Relaxed point defects in TlInSeS (R3m)

Each is one defect in a periodic cell, named by the atoms that it adds and removes. Nearby atoms may have rearranged, and its site needn't be the most stable one. Unless it was free, the lattice is the bulk crystal's, which may come from another functional.

One interstitial In atom (In13S12Se12Tl12, charge +1), relaxed in r2SCAN+rVV10:
49
Lattice="-7.865 2.2704 -7.5325 -1.9663 -7.9465 -7.5325 -9.8313 1.1352 7.5325" pbc="T T T"
In -9.806 -3.415 -11.506
Se -5.889 -5.662 -10.051
Se -7.842 -2.269 -10.045
Se -11.733 -2.196 -9.95
Se -9.789 -5.655 -9.905
Tl -7.855 -4.539 -7.699
Tl -15.792 -4.564 -7.595
Tl -11.733 -4.484 -7.558
Tl -13.988 -1.276 -7.407
Tl -9.404 -1.601 -7.298
S -17.758 -3.442 -5.414
S -13.724 -3.367 -5.358
S -5.999 -3.468 -5.327
S -7.944 -0.032 -5.252
S -4.004 -6.846 -5.235
S -7.905 -6.82 -5.122
S -9.852 -3.439 -5.128
S -11.82 -0.012 -5.097
In -3.951 -2.284 -4.191
In -13.766 -5.642 -4.059
In -15.737 -2.275 -4
In -5.9 1.155 -3.982
In -9.879 -5.702 -3.78
In -5.926 -5.663 -3.808
In -11.792 -2.255 -3.772
In -7.87 -2.295 -3.827
In -13.747 1.129 -3.767
In -9.86 1.121 -3.806
Se -1.888 -1.093 -2.599
Se -5.809 -1.122 -2.431
Se -11.874 -4.567 -2.306
Se -7.858 -4.531 -2.256
Se -13.819 -1.169 -2.274
Se -15.795 2.221 -2.308
Se -9.774 -1.124 -2.22
Se -11.763 2.315 -2.21
In -3.671 -2.094 -0.828
Tl -13.788 -3.41 -0.051
Tl -9.881 -3.444 -0.059
Tl -11.778 0.009 -0.061
Tl -0.158 -0.086 0.002
Tl -15.749 -0.021 -0.044
Tl -7.769 0.015 -0.03
Tl -4.096 0.625 0.272
S -11.809 -2.316 2.085
S -13.804 1.145 2.084
S -9.779 1.157 2.143
S -7.805 -2.261 2.171
In -9.799 -1.16 3.468

One interstitial In atom (In13S12Se12Tl12, charge +2, atomic moments summing to 0.7 μB), loosely relaxed in r2SCAN+rVV10:
49
Lattice="-7.865 2.2704 -7.5325 -1.9663 -7.9465 -7.5325 -9.8313 1.1352 7.5325" pbc="T T T"
In -9.757 -3.405 -11.477
Se -9.803 -5.663 -9.928
Se -5.893 -5.645 -9.948
Se -7.83 -2.279 -9.945
Se -11.763 -2.234 -9.879
Tl -15.749 -4.623 -7.61
Tl -11.78 -4.556 -7.554
Tl -7.898 -4.567 -7.611
Tl -14.182 -1.388 -7.365
Tl -9.372 -1.471 -7.3
S -17.674 -3.392 -5.385
S -3.939 -6.756 -5.259
S -5.979 -3.455 -5.297
S -13.729 -3.412 -5.323
S -11.774 0.011 -5.336
S -7.831 -0.022 -5.271
S -7.921 -6.805 -5.243
S -9.85 -3.464 -5.244
In -3.956 -2.284 -4.143
In -5.865 1.195 -3.954
In -13.782 -5.657 -3.927
In -15.708 -2.261 -3.94
In -11.785 -2.277 -3.896
In -7.886 -2.309 -3.853
In -13.762 1.146 -3.898
In -9.814 1.148 -3.92
In -9.899 -5.715 -3.818
In -5.945 -5.672 -3.842
Se -13.733 -1.117 -2.391
Se -9.828 -1.112 -2.366
Se -5.862 -1.124 -2.358
Se -1.971 -1.141 -2.392
Se -11.779 2.261 -2.361
Se -7.907 -4.561 -2.316
Se -11.851 -4.544 -2.309
Se -15.759 2.229 -2.312
In -3.891 -2.228 -0.81
Tl -9.915 -3.378 -0.075
Tl -13.751 -3.309 -0.061
Tl -15.644 -0.037 -0.053
Tl -11.751 0.027 -0.054
Tl -7.862 0.016 -0.022
Tl -0.048 -0.025 -0.024
Tl -3.964 0.574 0.249
S -11.789 -2.288 2.181
S -7.849 -2.244 2.205
S -13.772 1.15 2.177
S -9.856 1.119 2.266
In -9.82 -1.162 3.6

S in place of one Tl atom (In12S13Se12Tl11, charge +1), relaxed in r2SCAN+rVV10:
48
Lattice="-7.865 2.2704 -7.5325 -1.9663 -7.9465 -7.5325 -9.8313 1.1352 7.5325" pbc="T T T"
In -9.842 -3.437 -11.417
Se -9.872 -5.701 -9.829
Se -5.917 -5.695 -9.849
Se -11.83 -2.289 -9.826
Se -7.892 -2.281 -9.836
Tl -7.869 -4.556 -7.592
Tl -11.863 -4.543 -7.572
Tl -9.722 -1.041 -7.618
Tl -15.777 -4.49 -7.456
Tl -3.96 -4.547 -7.466
Tl -5.917 -1.17 -7.467
S -11.761 0.023 -5.486
S -7.889 -6.881 -5.362
S -9.894 -3.393 -5.375
S -3.906 -6.808 -5.31
S -5.923 -3.429 -5.287
S -7.843 0.02 -5.32
S -17.658 -3.388 -5.223
S -13.692 -3.44 -5.154
In -9.771 -5.64 -4.113
In -11.784 -2.102 -4.074
In -13.613 1.057 -4.075
In -13.844 -5.755 -3.883
In -5.872 -5.704 -3.915
In -3.976 -2.298 -3.897
In -7.872 -2.235 -3.926
In -5.929 1.136 -3.891
In -9.795 1.152 -3.941
In -15.742 -2.276 -3.819
Se -7.946 -4.584 -2.444
Se -9.903 -1.184 -2.419
Se -2.063 -1.189 -2.373
Se -11.88 2.226 -2.414
Se -5.931 -1.153 -2.303
Se -13.731 -1.115 -2.344
Se -11.828 -4.754 -2.2
Se -15.943 2.379 -2.148
S -11.198 -6.426 -0.866
Tl -5.969 -3.443 -0.128
Tl -3.795 0.056 -0.086
Tl -7.899 -0.06 -0.036
Tl -11.78 0 -0.014
Tl -9.8 -3.491 0.083
S -11.822 -2.305 2.221
S -13.8 1.125 2.21
S -9.825 1.127 2.31
S -7.867 -2.189 2.388
In -9.935 -1.165 3.668

S in place of one In atom (In11S13Se12Tl12, charge +1), loosely relaxed in r2SCAN+rVV10:
48
Lattice="-7.865 2.2704 -7.5325 -1.9663 -7.9465 -7.5325 -9.8313 1.1352 7.5325" pbc="T T T"
In -9.84 -3.395 -11.417
Se -9.818 -5.674 -9.917
Se -5.834 -5.7 -9.881
Se -11.904 -2.293 -9.936
Se -7.855 -2.209 -9.87
Tl -9.855 -1.181 -7.555
Tl -11.78 -4.571 -7.496
Tl -7.872 -4.553 -7.531
Tl -13.815 -1.16 -7.483
Tl -7.878 2.267 -7.495
Tl -15.676 -4.51 -7.446
S -5.859 -3.388 -5.455
S -7.869 -6.824 -5.365
S -3.922 -6.833 -5.375
S -9.831 -3.404 -5.381
S -11.845 -0.03 -5.418
S -7.873 0.022 -5.383
S -17.672 -3.395 -5.29
S -13.737 -3.408 -5.266
In -5.903 -5.727 -4.033
In -11.766 -2.247 -3.963
In -7.903 -2.249 -4.045
In -13.725 1.139 -3.955
In -13.749 -5.719 -3.933
In -3.952 -2.279 -3.91
In -9.833 1.133 -3.93
In -5.889 1.117 -3.891
In -15.724 -2.268 -3.847
S -9.808 -5.664 -3.734
Se -8.028 -4.631 -2.53
Se -11.573 -4.639 -2.436
Se -5.972 -1.216 -2.407
Se -9.835 -1.14 -2.429
Se -11.806 2.258 -2.418
Se -13.745 -1.134 -2.337
Se -1.974 -1.142 -2.342
Tl -13.681 -3.462 -0.022
Tl -11.771 0.008 0.004
Tl -7.878 0.028 0.038
Tl -3.983 0.003 -0.019
Tl -15.725 0.097 -0.024
Tl -9.783 -3.365 0.091
S -11.805 -2.286 2.217
S -13.771 1.137 2.206
S -9.867 1.102 2.215
S -7.852 -2.252 2.273
In -9.861 -1.113 3.607
Se -7.839 0.242 5.1

Se in place of one Tl atom (In12S12Se13Tl11, charge +3), loosely relaxed in r2SCAN+rVV10:
48
Lattice="-7.865 2.2704 -7.5325 -1.9663 -7.9465 -7.5325 -9.8313 1.1352 7.5325" pbc="T T T"
In -9.823 -3.423 -11.511
Se -9.826 -5.67 -9.95
Se -5.879 -5.659 -9.915
Se -7.836 -2.267 -9.914
Se -11.775 -2.249 -9.871
Tl -11.795 -4.606 -7.588
Tl -7.922 -4.577 -7.601
Tl -15.646 -4.517 -7.471
Tl -4.007 -4.448 -7.492
Tl -9.712 -1.327 -7.517
Tl -5.862 -1.252 -7.491
S -11.686 0.058 -5.54
S -3.925 -6.768 -5.387
S -17.671 -3.391 -5.386
S -7.82 -0.015 -5.391
S -6.061 -3.503 -5.308
S -13.658 -3.401 -5.256
S -7.974 -6.859 -5.24
S -9.924 -3.477 -5.245
In -11.772 -2.067 -4.098
In -13.571 1.048 -4.111
In -4.15 -2.397 -4.025
In -15.735 -2.276 -3.955
In -9.752 1.178 -4.035
In -5.91 1.151 -3.979
In -5.893 -5.722 -3.891
In -13.847 -5.624 -3.939
In -9.778 -5.644 -3.883
In -7.901 -2.244 -3.898
Se -13.712 -1.102 -2.429
Se -9.873 -1.14 -2.43
Se -11.825 2.23 -2.435
Se -7.906 -4.567 -2.309
Se -5.87 -1.125 -2.347
Se -11.814 -4.708 -2.015
Se -1.856 -1.076 -1.955
Se -15.893 2.343 -1.997
Tl -5.88 -3.388 -0.136
Tl -11.76 0.023 -0.079
Tl -7.919 0.036 -0.052
Tl -4.031 0.2 0.019
Tl -9.77 -3.34 0.056
S -11.86 -2.19 2.303
S -7.812 -2.185 2.278
S -13.722 1.039 2.303
S -9.86 1.113 2.532
In -9.831 -1.239 3.596
Se -9.869 1.114 6.647

Se in place of one Tl atom (In12S12Se13Tl11, charge +1), relaxed in r2SCAN+rVV10:
48
Lattice="-7.865 2.2704 -7.5325 -1.9663 -7.9465 -7.5325 -9.8313 1.1352 7.5325" pbc="T T T"
In -9.838 -3.434 -11.426
Se -5.918 -5.694 -9.851
Se -9.869 -5.697 -9.847
Se -11.833 -2.297 -9.836
Se -7.887 -2.283 -9.843
Tl -11.851 -4.55 -7.569
Tl -7.878 -4.557 -7.592
Tl -9.723 -1.063 -7.623
Tl -15.749 -4.491 -7.46
Tl -3.981 -4.516 -7.471
Tl -5.904 -1.19 -7.475
S -11.757 0.024 -5.493
S -7.897 -6.873 -5.356
S -9.895 -3.407 -5.359
S -3.9 -6.798 -5.33
S -5.937 -3.432 -5.274
S -7.834 0.02 -5.336
S -17.645 -3.378 -5.225
S -13.692 -3.438 -5.166
In -9.781 -5.651 -4.076
In -11.781 -2.107 -4.08
In -13.612 1.064 -4.078
In -9.787 1.157 -3.964
In -13.848 -5.754 -3.877
In -5.879 -5.709 -3.917
In -3.979 -2.299 -3.898
In -7.879 -2.239 -3.922
In -5.926 1.141 -3.898
In -15.734 -2.274 -3.827
Se -7.951 -4.589 -2.424
Se -9.901 -1.171 -2.431
Se -2.075 -1.199 -2.368
Se -13.721 -1.11 -2.36
Se -11.861 2.222 -2.425
Se -5.938 -1.147 -2.306
Se -11.857 -4.721 -2.192
Se -15.92 2.329 -2.17
Se -11.239 -6.468 -0.729
Tl -5.958 -3.437 -0.127
Tl -3.808 0.062 -0.09
Tl -11.774 0.007 -0.019
Tl -7.902 -0.04 -0.036
Tl -9.783 -3.459 0.079
S -11.826 -2.304 2.214
S -13.802 1.121 2.21
S -9.832 1.13 2.33
S -7.862 -2.19 2.374
In -9.939 -1.17 3.666

Se in place of one In atom (In11S12Se13Tl12, charge +1), loosely relaxed in r2SCAN+rVV10:
48
Lattice="-7.865 2.2704 -7.5325 -1.9663 -7.9465 -7.5325 -9.8313 1.1352 7.5325" pbc="T T T"
In -9.838 -3.393 -11.432
Se -9.822 -5.673 -9.919
Se -5.864 -5.682 -9.88
Se -11.863 -2.284 -9.918
Se -7.851 -2.24 -9.875
Tl -11.795 -4.564 -7.553
Tl -7.866 -4.547 -7.562
Tl -9.835 -1.179 -7.57
Tl -15.692 -4.523 -7.486
Tl -13.79 -1.15 -7.521
Tl -7.873 2.267 -7.508
S -7.884 -6.817 -5.352
S -3.931 -6.823 -5.363
S -9.839 -3.419 -5.361
S -5.871 -3.397 -5.412
S -11.822 -0.019 -5.395
S -7.871 0.005 -5.366
S -17.684 -3.401 -5.296
S -13.744 -3.405 -5.287
In -5.894 -5.702 -3.993
In -7.879 -2.258 -3.999
In -13.763 -5.69 -3.907
In -15.719 -2.265 -3.88
In -3.942 -2.276 -3.912
In -11.795 -2.249 -3.943
In -13.742 1.118 -3.941
In -9.833 1.134 -3.937
In -5.89 1.12 -3.903
Se -9.823 -5.675 -3.832
Se -7.936 -4.582 -2.461
Se -11.686 -4.587 -2.39
Se -5.941 -1.185 -2.388
Se -9.837 -1.141 -2.427
Se -11.809 2.262 -2.42
Se -15.714 2.389 -2.387
Se -13.746 -1.13 -2.329
Se -1.978 -1.142 -2.335
Tl -13.716 -3.442 -0.008
Tl -9.802 -3.379 0.047
Tl -11.771 0.012 -0.025
Tl -7.876 0.007 -0.022
Tl -3.966 0.017 -0.036
Tl -15.728 0.055 -0.005
S -11.792 -2.265 2.216
S -7.854 -2.262 2.249
S -13.748 1.138 2.211
S -9.841 1.118 2.237
In -9.845 -1.133 3.627

Tl in place of one S atom (In12S11Se12Tl13, charge +1), relaxed in r2SCAN+rVV10:
48
Lattice="-7.865 2.2704 -7.5325 -1.9663 -7.9465 -7.5325 -9.8313 1.1352 7.5325" pbc="T T T"
In -10.031 -3.26 -11.315
Se -9.804 -5.635 -9.965
Se -5.832 -5.665 -9.866
Se -7.833 -2.316 -9.881
Se -11.935 -2.207 -9.861
Tl -15.708 -4.541 -7.729
Tl -11.768 -4.565 -7.638
Tl -7.874 -4.593 -7.565
Tl -3.886 -4.652 -7.533
Tl -9.89 -1.17 -7.526
Tl -5.932 -1.103 -7.522
Tl -17.919 -3.431 -5.585
S -7.963 -0.052 -5.45
S -9.86 -3.432 -5.364
S -5.911 -3.434 -5.397
S -7.885 -6.861 -5.319
S -4.016 -6.84 -5.313
S -13.821 -3.361 -5.276
S -11.842 -0.007 -5.32
In -7.878 -2.272 -4.04
In -3.971 -2.277 -3.975
In -5.782 1.013 -4.024
In -9.806 1.138 -3.971
In -13.726 -5.676 -3.938
In -9.822 -5.677 -3.926
In -5.952 -5.69 -3.941
In -11.771 -2.262 -3.943
In -13.747 1.137 -3.896
In -15.477 -2.163 -3.601
Se -9.773 -1.121 -2.457
Se -5.906 -1.129 -2.456
Se -11.766 -4.51 -2.374
Se -7.889 -4.521 -2.398
Se -1.928 -1.106 -2.304
Se -15.711 2.272 -2.338
Se -11.817 2.289 -2.316
Se -13.599 -1.056 -2.2
Tl -9.856 -3.248 -0.166
Tl -7.841 0.028 -0.13
Tl -3.974 -0.038 -0.027
Tl -5.974 -3.349 0.067
Tl -11.621 -0.048 0.073
S -13.591 1.014 2.135
S -9.785 1.125 2.236
S -7.872 -2.342 2.315
S -11.823 -2.212 2.285
In -9.828 -1.137 3.645
Tl -9.891 1.094 7.206

Tl in place of one S atom (In12S11Se12Tl13, charge +3), relaxed in r2SCAN+rVV10:
48
Lattice="-7.865 2.2704 -7.5325 -1.9663 -7.9465 -7.5325 -9.8313 1.1352 7.5325" pbc="T T T"
In -10.117 -3.256 -11.219
Se -5.967 -5.631 -10.057
Se -7.859 -2.36 -10.06
Se -9.772 -5.643 -9.958
Se -11.93 -2.166 -9.774
Tl -15.698 -4.573 -7.864
Tl -3.976 -4.602 -7.551
Tl -5.97 -1.144 -7.551
Tl -11.746 -4.554 -7.548
Tl -7.851 -4.534 -7.514
Tl -9.782 -1.156 -7.537
Tl -13.784 -1.149 -7.372
Tl -17.756 -3.431 -5.628
S -7.852 -6.817 -5.312
S -3.913 -6.793 -5.268
S -13.772 -3.386 -5.317
S -9.831 -3.395 -5.31
S -5.918 -3.419 -5.323
S -11.746 0.026 -5.292
S -7.843 0.006 -5.269
In -13.784 -5.684 -3.978
In -3.961 -2.286 -3.995
In -9.843 -5.685 -3.915
In -5.925 -5.673 -3.916
In -11.743 -2.256 -3.917
In -7.877 -2.295 -3.918
In -13.722 1.17 -3.921
In -9.794 1.156 -3.908
In -15.434 -2.104 -3.734
In -5.912 0.815 -3.687
Se -11.825 -4.534 -2.366
Se -1.96 -1.136 -2.403
Se -15.732 2.238 -2.366
Se -7.895 -4.557 -2.345
Se -9.797 -1.153 -2.295
Se -11.794 2.306 -2.3
Se -5.875 -1.302 -2.246
Se -13.617 -1.051 -2.249
Tl -9.846 -3.362 -0.332
Tl -3.922 0.043 -0.002
Tl -7.845 0.055 -0.014
Tl -11.753 0.026 0.098
S -11.839 -2.315 2.178
S -7.846 -2.291 2.213
S -13.829 1.125 2.174
S -9.821 1.134 2.218
In -9.844 -1.157 3.556
Tl -9.914 1.079 7.14

Tl in place of one S atom (In12S11Se12Tl13, charge -1), relaxed in r2SCAN+rVV10:
48
Lattice="-7.865 2.2704 -7.5325 -1.9663 -7.9465 -7.5325 -9.8313 1.1352 7.5325" pbc="T T T"
In -9.986 -3.324 -11.54
Se -9.846 -5.682 -9.955
Se -11.86 -2.277 -9.972
Se -5.857 -5.74 -9.806
Se -7.901 -2.203 -9.806
Tl -7.848 -4.53 -7.666
Tl -15.69 -4.581 -7.623
Tl -11.711 -4.603 -7.58
Tl -3.947 -4.647 -7.581
Tl -9.932 -1.192 -7.587
Tl -5.99 -1.109 -7.573
Tl -13.758 -1.132 -7.406
S -4.136 -6.918 -5.407
Tl -17.654 -3.388 -5.372
S -5.9 -3.414 -5.399
S -8.046 -0.129 -5.415
S -7.887 -6.777 -5.305
S -13.555 -3.458 -5.344
S -9.811 -3.443 -5.31
S -11.841 -0.026 -5.226
In -5.947 -5.674 -3.971
In -7.883 -2.315 -3.978
In -3.926 -2.271 -3.951
In -5.909 0.959 -4.006
In -13.749 -5.668 -3.887
In -9.824 -5.673 -3.893
In -11.756 -2.285 -3.879
In -15.588 -2.184 -3.887
In -9.831 1.129 -3.929
In -13.754 1.176 -3.873
Se -5.928 -1.19 -2.441
Se -11.757 -4.537 -2.306
Se -7.862 -4.535 -2.342
Se -9.789 -1.169 -2.335
Se -13.739 -1.122 -2.288
Se -1.94 -1.118 -2.286
Se -15.706 2.3 -2.299
Se -11.805 2.317 -2.326
Tl -9.845 -3.35 -0.081
Tl -7.866 0.108 -0.054
Tl -11.759 0.011 0.039
Tl -4.031 -0.049 -0.049
S -11.793 -2.094 2.184
S -7.806 -2.061 2.196
S -13.609 1.046 2.178
S -9.807 1.143 2.262
In -9.818 -1.124 3.654
Tl -9.849 1.136 7.465

Tl in place of one S atom (In12S11Se12Tl13, charge -3), relaxed in r2SCAN+rVV10:
48
Lattice="-7.865 2.2704 -7.5325 -1.9663 -7.9465 -7.5325 -9.8313 1.1352 7.5325" pbc="T T T"
In -9.815 -3.421 -11.456
Se -11.85 -2.321 -9.986
Se -9.948 -5.748 -9.833
Se -5.778 -5.743 -9.635
Se -7.864 -2.129 -9.622
Tl -7.902 -4.568 -7.737
Tl -11.802 -4.591 -7.56
Tl -15.596 -4.799 -7.535
Tl -13.84 -1.186 -7.461
Tl -9.939 -1.179 -7.543
Tl -17.576 -3.337 -5.622
S -4.096 -6.88 -5.499
S -7.992 -0.112 -5.511
S -7.91 -6.769 -5.353
S -9.818 -3.465 -5.366
S -5.894 -3.408 -5.394
S -11.897 -0.05 -5.361
S -13.614 -3.477 -5.308
In -9.832 1.132 -4.073
In -5.933 -5.684 -4.003
In -7.888 -2.293 -4.008
In -9.812 -5.663 -3.894
In -11.777 -2.284 -3.944
In -3.924 -2.275 -3.893
In -5.901 1.149 -3.935
In -13.757 1.166 -3.92
In -13.75 -5.668 -3.831
In -15.703 -2.25 -3.779
Se -5.97 -1.156 -2.454
Se -9.818 -1.094 -2.52
Se -11.752 2.273 -2.5
Se -7.867 -4.537 -2.367
Se -13.708 -1.111 -2.352
Se -11.738 -4.518 -2.318
Se -1.976 -1.144 -2.277
Se -15.693 2.312 -2.313
Tl -11.803 -6.785 -0.096
Tl -13.72 -3.4 0.008
Tl -9.907 -3.148 0.004
Tl -4.036 -0.062 -0.009
Tl -15.69 0.018 -0.003
Tl -7.916 0.014 -0.037
Tl -11.791 -0.002 0.127
S -7.841 -2.099 2.242
S -11.77 -2.131 2.258
S -13.615 1.063 2.277
S -9.816 1.143 2.275
In -9.822 -1.13 3.695

Tl in place of one S atom (In12S11Se12Tl13, charge +2, atomic moments summing to 0.5 μB), loosely relaxed in r2SCAN+rVV10:
48
Lattice="-7.865 2.2704 -7.5325 -1.9663 -7.9465 -7.5325 -9.8313 1.1352 7.5325" pbc="T T T"
In -10.057 -3.266 -11.275
Se -5.916 -5.642 -9.953
Se -7.847 -2.33 -9.978
Se -9.773 -5.637 -9.934
Se -11.905 -2.189 -9.815
Tl -15.702 -4.564 -7.797
Tl -11.754 -4.547 -7.576
Tl -3.938 -4.634 -7.531
Tl -7.851 -4.535 -7.519
Tl -9.83 -1.14 -7.541
Tl -5.977 -1.109 -7.535
Tl -13.808 -1.153 -7.422
Tl -17.847 -3.483 -5.609
S -7.852 -6.832 -5.317
S -3.945 -6.812 -5.272
S -13.781 -3.378 -5.3
S -9.84 -3.388 -5.318
S -5.905 -3.412 -5.347
S -11.775 0.014 -5.303
S -7.868 -0.003 -5.291
In -13.77 -5.676 -3.96
In -3.949 -2.279 -3.999
In -9.838 -5.683 -3.933
In -5.922 -5.674 -3.925
In -11.768 -2.254 -3.918
In -7.872 -2.281 -3.937
In -13.735 1.149 -3.914
In -9.802 1.148 -3.91
In -5.874 0.9 -3.767
In -15.477 -2.139 -3.704
Se -7.891 -4.551 -2.383
Se -11.805 -4.535 -2.372
Se -1.955 -1.134 -2.39
Se -15.727 2.254 -2.368
Se -5.882 -1.245 -2.301
Se -9.804 -1.142 -2.327
Se -11.802 2.299 -2.308
Se -13.634 -1.064 -2.237
Tl -9.839 -3.353 -0.261
Tl -7.842 0.04 -0.04
Tl -3.932 -0.009 -0.012
Tl -11.743 0.013 0.081
S -11.817 -2.284 2.202
S -7.845 -2.31 2.239
S -13.769 1.113 2.184
S -9.818 1.133 2.206
In -9.83 -1.151 3.576
Tl -9.913 1.087 7.158

Tl in place of one S atom (In12S11Se12Tl13, charge -2, atomic moments summing to 0.6 μB), relaxed in r2SCAN+rVV10:
48
Lattice="-7.865 2.2704 -7.5325 -1.9663 -7.9465 -7.5325 -9.8313 1.1352 7.5325" pbc="T T T"
In -9.9 -3.396 -11.473
Se -11.857 -2.298 -9.979
Se -9.916 -5.728 -9.863
Se -5.817 -5.719 -9.73
Se -7.867 -2.181 -9.728
Tl -7.881 -4.554 -7.687
Tl -15.634 -4.693 -7.554
Tl -11.787 -4.604 -7.568
Tl -9.932 -1.196 -7.562
Tl -13.823 -1.172 -7.437
S -4.106 -6.896 -5.463
Tl -17.611 -3.351 -5.5
S -8.011 -0.111 -5.475
S -9.816 -3.463 -5.36
S -5.895 -3.41 -5.399
S -7.905 -6.772 -5.347
S -13.591 -3.458 -5.311
S -11.882 -0.045 -5.33
In -5.943 -5.682 -3.993
In -7.889 -2.305 -4.005
In -9.841 1.127 -4.02
In -5.92 1.07 -3.956
In -9.817 -5.668 -3.894
In -11.757 -2.284 -3.924
In -3.925 -2.268 -3.917
In -13.753 1.176 -3.907
In -13.747 -5.667 -3.848
In -15.629 -2.212 -3.819
Se -5.952 -1.17 -2.454
Se -9.807 -1.122 -2.465
Se -7.868 -4.539 -2.367
Se -11.776 2.284 -2.446
Se -11.742 -4.525 -2.316
Se -13.705 -1.108 -2.324
Se -1.953 -1.129 -2.275
Se -15.695 2.312 -2.306
Tl -11.792 -6.788 -0.077
Tl -13.739 -3.455 -0.01
Tl -9.882 -3.23 -0.013
Tl -15.749 0.027 -0.018
Tl -7.908 0.032 -0.042
Tl -4.037 -0.049 -0.027
Tl -11.761 0.006 0.106
S -11.781 -2.113 2.239
S -7.821 -2.093 2.233
S -13.61 1.06 2.232
S -9.814 1.141 2.272
In -9.816 -1.126 3.687

Tl in place of one Se atom (In12S12Se11Tl13, charge +1), relaxed in r2SCAN+rVV10:
48
Lattice="-7.865 2.2704 -7.5325 -1.9663 -7.9465 -7.5325 -9.8313 1.1352 7.5325" pbc="T T T"
In -9.847 -3.37 -11.674
Se -6.062 -5.677 -9.946
Se -11.754 -2.368 -9.855
Se -7.935 -2.426 -9.872
Tl -9.62 -5.603 -9.519
Tl -15.65 -4.593 -7.585
Tl -4.021 -4.488 -7.567
Tl -9.807 -1.178 -7.611
Tl -5.914 -1.239 -7.598
Tl -11.84 -4.492 -7.372
Tl -7.771 -4.523 -7.205
S -17.647 -3.397 -5.507
S -3.98 -6.811 -5.425
S -11.902 -0.046 -5.395
S -7.871 0.037 -5.404
S -13.769 -3.407 -5.277
S -9.83 -3.404 -5.266
S -7.88 -6.82 -5.239
S -5.862 -3.38 -5.175
In -5.769 1.083 -4.257
In -9.958 1.094 -4.212
In -13.77 -5.679 -3.889
In -15.736 -2.272 -3.906
In -11.802 -2.256 -3.891
In -7.87 -2.247 -3.863
In -13.764 1.125 -3.857
In -9.866 -5.692 -3.838
In -5.905 -5.68 -3.839
In -3.939 -2.281 -3.793
Se -9.79 -0.974 -2.437
Se -5.984 -0.96 -2.389
Se -11.652 2.231 -2.403
Se -11.844 -4.497 -2.315
Se -7.901 -4.539 -2.308
Se -13.747 -1.135 -2.322
Se -1.995 -1.137 -2.303
Se -15.736 2.223 -2.296
Tl -11.79 -6.774 -0.053
Tl -5.931 -3.363 -0.146
Tl -11.718 -0.004 -0.061
Tl -3.994 0.072 -0.084
Tl -9.848 -3.303 -0.04
Tl -7.854 -0.125 0.151
S -11.803 -2.224 2.224
S -13.653 1.061 2.159
S -7.888 -2.297 2.31
S -9.807 1.136 2.274
In -9.854 -1.172 3.686

Tl in place of one Se atom (In12S12Se11Tl13, charge +3), relaxed in r2SCAN+rVV10:
48
Lattice="-7.865 2.2704 -7.5325 -1.9663 -7.9465 -7.5325 -9.8313 1.1352 7.5325" pbc="T T T"
In -9.825 -3.167 -11.725
Se -6.008 -5.664 -9.986
Se -7.904 -2.368 -9.99
Se -11.719 -2.317 -9.881
Tl -9.787 -5.657 -9.578
Tl -15.727 -4.559 -7.604
Tl -9.742 -1.161 -7.6
Tl -11.798 -4.521 -7.27
Tl -7.808 -4.498 -7.203
S -17.755 -3.44 -5.364
S -13.734 -3.447 -5.399
S -11.898 -0.06 -5.45
S -7.851 -6.809 -5.281
S -9.829 -3.39 -5.28
S -5.937 -3.425 -5.27
S -3.856 -6.851 -5.243
S -7.862 0.087 -5.233
In -10.045 1.014 -4.158
In -5.688 1.018 -4.186
In -15.75 -2.283 -4.001
In -13.768 -5.685 -3.911
In -9.844 -5.682 -3.852
In -11.816 -2.277 -3.913
In -3.924 -2.272 -3.861
In -13.778 1.123 -3.92
In -5.882 -5.674 -3.839
In -7.858 -2.256 -3.838
Se -11.842 -4.511 -2.356
Se -13.802 -1.155 -2.425
Se -5.896 -1.056 -2.351
Se -1.974 -1.141 -2.367
Se -9.796 -1.035 -2.377
Se -15.72 2.22 -2.362
Se -11.692 2.253 -2.38
Se -7.88 -4.549 -2.333
Tl -5.904 -3.412 -0.154
Tl -11.778 0.012 -0.16
Tl -13.81 -3.409 -0.069
Tl -9.848 -3.403 -0.076
Tl -15.759 -0.032 -0.068
Tl -3.911 0.091 -0.067
Tl -7.847 -0.015 0.259
S -7.884 -2.223 2.126
S -11.836 -2.146 2.094
S -13.675 1.038 2.097
S -9.811 1.142 2.22
In -9.84 -1.135 3.62
Tl -9.834 1.127 7.445

Tl in place of one Se atom (In12S12Se11Tl13, charge -1), relaxed in r2SCAN+rVV10:
48
Lattice="-7.865 2.2704 -7.5325 -1.9663 -7.9465 -7.5325 -9.8313 1.1352 7.5325" pbc="T T T"
In -9.859 -3.458 -11.52
Se -11.878 -2.246 -9.951
Se -5.904 -5.642 -9.748
Se -7.842 -2.281 -9.744
Tl -9.809 -5.679 -9.611
Tl -9.935 -1.186 -7.641
Tl -15.601 -4.564 -7.47
Tl -19.564 -4.481 -7.506
Tl -11.868 -4.345 -7.488
Tl -7.82 -4.518 -7.363
S -4.079 -6.883 -5.577
S -8.005 -0.099 -5.579
S -17.528 -3.312 -5.488
S -11.994 -0.109 -5.403
S -7.895 -6.835 -5.291
S -9.866 -3.414 -5.287
S -5.905 -3.402 -5.343
S -13.788 -3.418 -5.151
In -9.998 1.042 -4.359
In -5.959 1.129 -4.002
In -9.863 -5.692 -3.896
In -5.908 -5.675 -3.948
In -11.796 -2.277 -3.851
In -7.87 -2.275 -3.938
In -3.919 -2.263 -3.883
In -13.764 -5.648 -3.794
In -15.735 -2.273 -3.799
In -13.761 1.141 -3.848
Se -9.76 -0.941 -2.479
Se -11.593 2.246 -2.478
Se -7.906 -4.565 -2.384
Se -5.922 -1.21 -2.4
Se -11.755 -4.504 -2.278
Se -13.682 -1.09 -2.263
Se -1.94 -1.121 -2.274
Se -15.671 2.291 -2.283
Tl -5.967 -3.454 -0.206
Tl -4.03 -0.05 -0.112
Tl -15.703 -0.005 -0.055
Tl -13.749 -3.367 -0.049
Tl -11.731 0.048 0.007
Tl -9.781 -3.282 0.059
Tl -7.781 -0.169 0.055
S -11.754 -2.245 2.285
S -9.817 1.143 2.275
S -13.718 1.151 2.29
S -7.878 -2.294 2.384
In -9.807 -1.149 3.731
